Relaxed structures: WSTe on Mo0.25W0.75S2

In the stack, the two sheets are strained by up to about 3% to share a cell.

The stack (Mo4S45Te13W25), relaxed in r2SCAN+rVV10:
87
Lattice="12.3917 0 0 -6.1958 10.7315 0 0 0 24.1977" pbc="T T F"
S 0.001 1.789 6.969
S 3.099 1.788 6.973
S 6.196 1.789 6.973
S 9.293 1.79 6.971
S -1.548 4.473 6.971
S 1.55 4.472 6.972
S 4.647 4.471 6.974
S 7.745 4.472 6.973
S -3.098 7.154 6.973
S 0 7.155 6.974
S 3.097 7.154 6.973
S 6.195 7.153 6.973
S -4.647 9.836 6.971
S -1.549 9.837 6.973
S 1.548 9.837 6.972
S 4.646 9.837 6.97
Mo 6.195 0.001 8.563
Mo 12.391 -0.001 8.557
W -1.544 2.686 8.557
W 1.546 2.684 8.559
W 4.651 2.685 8.562
W 7.741 2.687 8.561
Mo -3.097 5.366 8.563
W 0.002 5.362 8.561
Mo 3.098 5.366 8.564
W 6.196 5.361 8.563
W -4.644 8.05 8.561
W -1.553 8.05 8.562
W 1.552 8.052 8.561
W 4.641 8.051 8.56
W -3.098 10.725 8.56
W 3.097 10.729 8.558
S 0.001 1.786 10.143
S 3.097 1.784 10.149
S 9.297 1.792 10.144
S -1.544 4.471 10.149
S 6.193 7.155 10.15
S -4.65 9.834 10.147
S 4.643 9.84 10.144
S 6.198 1.79 10.153
S 1.55 4.468 10.151
S 4.647 4.47 10.155
S 7.747 4.473 10.153
S -3.098 7.153 10.153
S 0.001 7.155 10.152
S 3.095 7.157 10.152
S -1.551 9.835 10.154
S 1.548 9.841 10.15
Te 5.553 0.445 13.857
Te 8.886 1.267 13.862
Te -0.168 2.099 13.863
Te 3.17 2.926 13.858
Te 6.504 3.747 13.856
Te -2.554 4.573 13.859
Te 0.784 5.4 13.858
Te 4.125 6.222 13.857
Te 7.461 7.049 13.857
Te -1.596 7.875 13.856
Te 1.741 8.696 13.858
Te 5.079 9.523 13.863
Te -3.975 10.355 13.86
W 0.312 0.17 15.721
W 3.647 0.997 15.721
W 6.981 1.821 15.721
W 10.317 2.647 15.722
W 1.263 3.474 15.722
W 4.6 4.297 15.721
W 7.934 5.123 15.721
W -1.121 5.949 15.72
W 2.217 6.773 15.721
W 5.555 7.598 15.722
W -3.502 8.426 15.72
W -0.166 9.249 15.72
W 3.169 10.074 15.722
S 5.552 0.445 17.167
S 8.888 1.271 17.168
S -0.166 2.096 17.168
S 3.168 2.922 17.168
S 6.507 3.747 17.168
S -2.55 4.572 17.168
S 0.785 5.399 17.167
S 4.123 6.224 17.167
S 7.461 7.049 17.168
S -1.596 7.875 17.167
S 1.74 8.699 17.168
S 5.078 9.526 17.168
S -3.98 10.352 17.167
